Relaxed surfaces of InCu3O6 (R-3)

Miller indices refer to the conventional cell with roughly a = 6.9 Å, c = 7.8 Å. A slab's termination, or an adsorbate's site, needn't be the most stable one. Unless it was free, the lattice is the bulk crystal's, which may come from another functional.

A (02-21) slab (12 Cu, 4 In and 24 O atoms), relaxed in r2SCAN with the first 13 atoms held:
40
Lattice="6.5584 0 0 -2.7528 5.9527 0 0 0 24.9813" pbc="T T F"
O -0.285 1.049 10.907
O 2.207 0.027 11.189
O 3.825 4.503 11.842
O -0.241 3.48 12.125
Cu 2.753 0.337 12.937
In 6.032 0.337 12.937
Cu 1.376 3.313 12.937
Cu 4.656 3.313 12.937
O 1.428 5.168 12.857
O 1.324 1.458 13.018
O 2.994 3.146 13.75
O 5.486 2.123 14.033
O 3.299 0.646 14.685
O 0.707 1.299 6.969
O 4.518 1.41 7.204
Cu -2.157 5.485 7.534
Cu 1.883 5.561 7.703
In 2.583 1.935 7.75
O 3.141 4.134 7.927
Cu -0.569 2.171 8.063
O -0.267 5.501 8.081
O 0.886 2.69 9.07
O 5.013 3.096 9.501
O 3.014 1.933 9.86
Cu 3.469 4.229 9.944
O 1.943 5.379 9.873
In 0.065 4.395 10.081
Cu 4.69 1.295 10.162
Cu 1.393 1.395 10.35
O 3.093 5.527 15.043
In 2.978 2.45 15.716
Cu -0.409 2.628 15.73
O 0.966 1.454 15.776
Cu 1.366 5.396 15.763
Cu -1.876 5.601 15.951
O 4.692 3.707 16.103
O 1.674 3.87 16.813
O -0.132 5.732 16.909
O 0.475 3.352 17.216
O 2.986 0.981 17.39

A (10-10) slab (18 Cu, 6 In and 36 O atoms), relaxed in r2SCAN with the first 22 atoms held:
60
Lattice="7.0652 0 0 0 7.7033 0 0 0 26.5188" pbc="T T F"
O 5.475 0.918 11.191
O 6.335 6.053 11.249
Cu 0 0 11.468
In 3.533 0 11.468
O 0.731 1.65 11.687
O 1.591 6.786 11.746
O 5.854 3.485 11.965
Cu 1.766 5.136 12.488
Cu 5.299 5.136 12.488
O 4.744 6.786 13.011
O 1.942 3.485 13.23
O 2.802 0.918 13.289
In 0 2.568 13.508
Cu 3.533 2.568 13.508
O 4.263 4.218 13.727
O 5.123 1.65 13.785
O 2.321 6.053 14.004
Cu 1.766 0 14.527
Cu 5.299 0 14.527
O 1.211 1.65 15.051
O 6.335 3.485 15.328
O 5.475 6.053 15.27
O 2.34 1.513 7.277
O 0.442 0.103 7.671
Cu 0.529 1.901 7.794
O 0.553 3.629 7.789
O 5.985 5.86 7.816
Cu 2.225 7.575 8.185
Cu 5.782 7.503 8.295
In 3.835 2.396 8.387
O 5.8 1.677 8.603
O 4.057 7.101 8.85
O 1.935 6.08 9.07
Cu 3.57 5.267 9.246
O 2.597 3.75 9.338
In 0.078 4.995 9.313
O 5.085 4.081 9.415
O 2.882 1.378 10.079
Cu 5.611 2.559 10.417
Cu 1.866 2.736 10.679
O 1.023 4.259 11.093
In 3.532 5.166 15.419
Cu 0.005 5.133 15.552
O 0.797 6.767 15.825
O 1.632 4.241 16.026
O 5.571 0.901 16.112
Cu 5.157 2.631 16.539
Cu 1.442 2.496 16.697
O 4.428 4.197 17.08
In 6.892 0.003 17.444
O 3.064 6.252 17.518
O 1.654 0.958 17.671
Cu 3.441 0.369 17.811
O 3.99 2.045 17.787
Cu 1.732 4.96 17.883
Cu 4.762 5.652 18.137
O 1.067 3.362 18.208
O 5.05 7.423 18.509
O 0.337 5.932 18.833
O 6.28 5.195 19.061
